Relaxed surfaces of Ta4BeB7 (P63/mmc)

Miller indices refer to the conventional cell with roughly a = 6.3 Å, c = 6.5 Å. A slab's termination, or an adsorbate's site, needn't be the most stable one. Unless it was free, the lattice is the bulk crystal's, which may come from another functional.

A (10-11) slab (42 B, 6 Be and 24 Ta atoms), relaxed in r2SCAN with the first 24 atoms held:
72
Lattice="6.2706 0 0 3.1353 8.494 0 0 0 26.0527" pbc="T T F"
B 6.271 3.963 11.627
B 4.705 8.211 11.626
B 7.836 8.211 11.626
B 3.135 3.936 11.66
Ta 3.135 1.55 11.975
Ta 6.271 1.55 11.975
Ta 4.703 5.797 11.975
Ta 7.838 5.797 11.975
B 1.57 3.383 12.324
B 4.7 3.383 12.324
B 3.135 7.631 12.323
B 6.271 7.659 12.29
B 1.605 2.241 13.698
B 4.666 2.241 13.698
B 3.135 6.472 13.717
Be 6.271 6.474 13.715
Ta 3.135 4.061 14.063
Ta 6.271 4.061 14.063
Ta 4.703 8.308 14.063
Ta 7.838 8.308 14.063
Be 6.271 1.648 14.411
B 3.135 1.65 14.408
B 4.666 5.882 14.427
B 7.875 5.882 14.427
B 1.57 3.205 7.489
B 4.7 3.205 7.489
B 3.135 7.463 7.505
B 6.271 7.457 7.477
B 3.135 2.594 7.833
B 6.271 2.587 7.773
B 4.706 6.833 7.814
B 7.835 6.833 7.814
Ta 1.593 0.761 7.883
Ta 4.678 0.761 7.883
Ta 3.135 5.019 7.877
Ta 6.271 5.013 7.888
B 3.135 1.466 9.548
Be 6.271 1.504 9.507
B 4.735 5.731 9.506
B 7.806 5.731 9.506
Ta 1.584 3.305 9.915
Ta 4.686 3.305 9.915
Ta 6.271 7.529 9.899
Ta 3.135 7.552 9.907
B 1.599 0.86 10.22
B 4.671 0.86 10.22
Be 3.135 5.136 10.236
B 6.271 5.121 10.208
B 3.135 0.482 15.804
B 4.699 4.735 15.806
B 7.843 4.735 15.806
B 6.271 0.466 15.857
Ta 1.587 2.33 16.135
Ta 4.684 2.33 16.135
Ta 3.135 6.567 16.129
Ta 6.271 6.571 16.186
B 6.271 4.144 16.5
B 3.135 4.151 16.519
B 4.706 8.384 16.519
B 7.835 8.384 16.519
Ta 3.135 0.617 18.126
Ta 6.271 0.62 18.134
Ta 4.708 4.842 18.124
Ta 7.833 4.842 18.124
B 4.666 7.289 18.086
B 7.876 7.289 18.086
Be 3.135 3.036 18.202
B 6.271 3.028 18.268
B 3.135 6.626 18.502
B 1.504 2.345 18.553
B 4.766 2.345 18.553
Be 6.271 6.669 18.795

A (11-22) slab (70 B, 10 Be and 40 Ta atoms), relaxed in r2SCAN with the first 36 atoms held:
120
Lattice="9.0542 0 0 0 10.8611 0 0 0 26.2083" pbc="T T F"
B 1.362 1.81 11.973
B 5.889 1.807 11.973
Ta 3.626 2.715 11.973
Ta 8.153 2.715 11.973
B 1.362 3.623 11.973
B 5.889 3.62 11.973
B 1.362 7.198 11.973
Be 5.889 7.241 11.973
Ta 3.626 8.146 11.973
Ta 8.153 8.146 11.973
Be 1.362 9.051 11.973
B 5.889 9.094 11.973
Ta 2.54 0 13.104
Ta 7.067 0 13.104
B 0.275 0.904 13.106
B 4.829 0.884 13.077
B 0.302 4.547 13.077
B 4.802 4.527 13.106
Ta 2.54 5.431 13.104
Ta 7.067 5.431 13.104
B 0.278 6.334 13.102
B 4.778 6.314 13.131
B 0.251 9.977 13.131
B 4.805 9.957 13.102
Be 3.718 1.81 14.235
B 8.245 1.767 14.235
Ta 1.454 2.715 14.235
Ta 5.981 2.715 14.235
Be 8.245 3.62 14.235
B 3.718 3.663 14.235
B 3.718 7.238 14.235
B 8.245 7.241 14.235
Ta 1.454 8.146 14.235
Ta 5.981 8.146 14.235
B 3.718 9.051 14.235
B 8.245 9.054 14.235
Be 1.225 7.21 7.275
Be 5.752 9.082 7.275
B 5.778 7.25 7.473
B 1.251 9.042 7.473
Ta 3.474 8.124 7.643
Ta 8.001 8.168 7.643
B 4.64 6.157 8.085
B 0.113 10.135 8.085
B 0.07 6.249 8.421
B 4.597 10.043 8.421
B 0.2 0.861 8.588
B 4.727 4.569 8.588
B 4.663 0.876 8.671
B 0.136 4.555 8.671
Ta 2.387 5.502 8.679
Ta 6.868 5.503 8.672
Ta 2.341 10.789 8.672
Ta 6.914 10.79 8.679
Be 8.033 1.852 9.51
Be 3.506 3.578 9.51
B 3.504 1.736 9.613
B 8.031 3.695 9.613
Ta 1.24 2.716 9.738
Ta 5.767 2.715 9.738
B 8.082 7.237 9.731
Ta 1.278 8.115 9.727
Ta 5.805 8.176 9.727
B 3.555 9.055 9.731
B 3.545 7.254 9.762
B 8.072 9.038 9.762
B 2.456 0.907 10.846
B 6.967 0.906 10.84
B 2.44 4.525 10.84
B 6.983 4.524 10.846
B 2.44 6.329 10.848
B 6.985 6.313 10.807
B 2.458 9.978 10.807
B 6.968 9.963 10.848
Ta 0.17 0.005 10.871
Ta 0.182 5.441 10.873
Ta 4.697 5.426 10.871
Ta 4.709 10.851 10.873
Ta 0.384 0.005 15.348
Ta 4.9 0.017 15.322
Ta 0.373 5.413 15.322
Ta 4.911 5.425 15.348
B 2.596 0.903 15.407
B 7.156 0.922 15.362
B 2.629 4.509 15.362
B 7.123 4.527 15.407
B 2.661 6.298 15.356
B 7.167 6.325 15.386
B 2.64 9.967 15.386
B 7.188 9.994 15.356
Ta 3.781 8.128 16.42
Ta 8.308 8.164 16.42
Ta 3.845 2.722 16.514
Ta 8.372 2.708 16.514
Be 1.494 7.215 16.481
B 6.058 7.213 16.483
B 1.531 9.079 16.483
Be 6.021 9.077 16.481
B 1.585 1.822 16.685
B 6.108 1.823 16.658
B 1.581 3.607 16.658
B 6.112 3.609 16.685
Ta 2.758 5.473 17.541
Ta 7.274 5.494 17.548
Ta 2.747 10.797 17.548
Ta 7.285 10.818 17.541
B 0.445 0.894 17.605
B 4.979 0.886 17.586
B 0.452 4.545 17.586
B 4.972 4.536 17.605
B 0.493 6.212 17.972
B 5.016 6.205 17.961
B 0.489 10.087 17.961
B 5.02 10.08 17.972
Ta 6.174 8.129 18.583
Ta 1.647 8.163 18.583
B 3.878 7.295 18.679
B 8.417 7.303 18.692
B 3.89 8.988 18.692
B 8.405 8.997 18.679

A (11-23) slab (84 B, 12 Be and 48 Ta atoms), relaxed in r2SCAN with the first 56 atoms held:
144
Lattice="10.8611 0 0 5.4305 11.4512 0 0 0 26.5236" pbc="T T F"
B 1.807 2.794 11.474
B 3.62 2.794 11.474
Be 7.241 2.794 11.474
B 9.094 2.794 11.474
B 4.547 8.489 11.495
B 6.334 8.517 11.475
B 9.977 8.55 11.452
B 11.765 8.521 11.472
Ta 2.715 5.013 11.921
Ta 8.146 5.013 11.921
Ta 5.431 10.738 11.921
Ta 10.861 10.738 11.921
B 0.884 1.537 12.347
B 4.527 1.504 12.369
B 6.314 1.476 12.389
B 9.957 1.508 12.366
B 3.623 7.232 12.368
B 7.198 7.232 12.368
Be 9.051 7.232 12.368
B 12.671 7.232 12.368
Ta 5.431 3.725 12.815
Ta 10.861 3.725 12.815
Ta 8.146 9.451 12.815
Ta 13.576 9.451 12.815
B 4.547 5.974 13.241
Be 1.81 0.219 13.262
B 3.663 0.219 13.262
B 7.238 0.219 13.262
B 9.051 0.219 13.262
B 6.334 5.946 13.26
B 9.977 5.914 13.283
B 11.765 5.942 13.263
Ta 2.715 2.437 13.709
Ta 8.146 2.437 13.709
Ta 5.431 8.163 13.709
Ta 10.861 8.163 13.709
B 11.745 10.412 14.135
Be 3.62 4.656 14.156
B 7.241 4.656 14.156
B 9.054 4.656 14.156
B 12.629 4.656 14.156
B 6.314 10.352 14.177
B 9.957 10.384 14.155
B 15.388 10.38 14.157
Ta 5.431 1.15 14.603
Ta 10.861 1.15 14.603
Ta 8.146 6.875 14.603
Ta 13.576 6.875 14.603
B 9.977 3.399 15.029
B 11.765 3.371 15.049
B 4.547 3.338 15.071
B 6.334 3.367 15.051
B 7.238 9.094 15.05
B 9.051 9.094 15.05
Be 12.671 9.094 15.05
B 14.524 9.094 15.05
Ta 10.822 0.089 7.668
B 9.984 2.266 7.983
B 11.678 2.262 8.005
B 8.864 1.048 8.395
Ta 10.808 4.409 8.535
Ta 8.031 10.203 8.504
Ta 13.637 10.313 8.481
B 1.83 0.976 8.586
Be 3.688 0.98 8.624
B 11.625 6.72 8.785
B 7.244 0.96 8.878
B 4.593 6.71 8.947
B 6.277 6.719 8.925
B 9.961 6.671 8.863
Ta 2.644 3.12 9.338
Ta 8.202 3.141 9.32
Ta 5.442 8.833 9.315
Be 12.758 5.414 9.387
Ta 10.84 8.829 9.353
B 8.958 5.407 9.466
B 9.959 11.048 9.544
B 11.721 11.096 9.495
B 3.738 5.375 9.632
B 7.193 5.38 9.576
B 6.338 11.114 9.705
B 15.405 11.135 9.699
Ta 8.116 7.579 10.113
Ta 13.592 7.597 10.124
Ta 5.445 1.842 10.179
Ta 10.862 1.865 10.211
B 6.31 4.089 10.424
B 4.552 4.054 10.456
B 9.055 9.813 10.545
B 12.616 9.811 10.537
B 9.951 4.106 10.616
B 11.767 4.103 10.583
B 7.237 9.806 10.604
Be 14.477 9.807 10.597
Ta 2.735 0.578 11.011
Ta 8.154 0.566 11.066
Ta 5.432 6.257 11.095
Ta 10.87 6.29 11.089
Ta 5.432 5.582 15.519
Ta 10.856 5.613 15.52
Ta 8.165 11.312 15.506
Ta 13.585 11.318 15.456
B 1.813 2.08 15.923
B 3.637 2.059 15.934
B 7.198 2.057 15.931
Be 9.051 2.065 15.898
B 4.514 7.77 15.932
B 6.329 7.788 15.952
B 9.985 7.827 16.082
B 11.743 7.797 16.108
Ta 8.155 4.295 16.281
Ta 5.429 10.03 16.337
Ta 2.677 4.313 16.376
Ta 10.884 10.041 16.353
B 0.918 0.788 16.833
B 4.541 0.817 16.93
B 9.972 0.763 16.851
B 9.145 6.548 16.907
B 6.306 0.772 16.981
B 3.568 6.508 16.997
B 12.638 6.528 16.959
Be 7.294 6.484 17.079
Ta 8.068 8.77 17.187
Ta 13.637 8.775 17.208
Ta 5.439 3.019 17.27
Ta 10.824 3.028 17.254
B 11.7 5.205 17.649
B 9.93 5.182 17.708
B 12.674 10.927 17.653
B 4.472 5.188 17.879
B 6.239 5.161 17.923
Be 9.142 10.906 17.909
Ta 2.705 1.785 18.022
Ta 8.152 1.756 18.024
Ta 5.38 7.484 18.033
B 7.27 10.923 17.951
B 14.314 10.905 18.114
B 8.976 3.871 18.419
B 3.65 3.776 18.479
B 7.287 3.869 18.45
B 6.241 9.649 18.539
B 15.409 9.651 18.556
Be 12.668 3.949 18.759
Ta 10.861 0.344 18.876
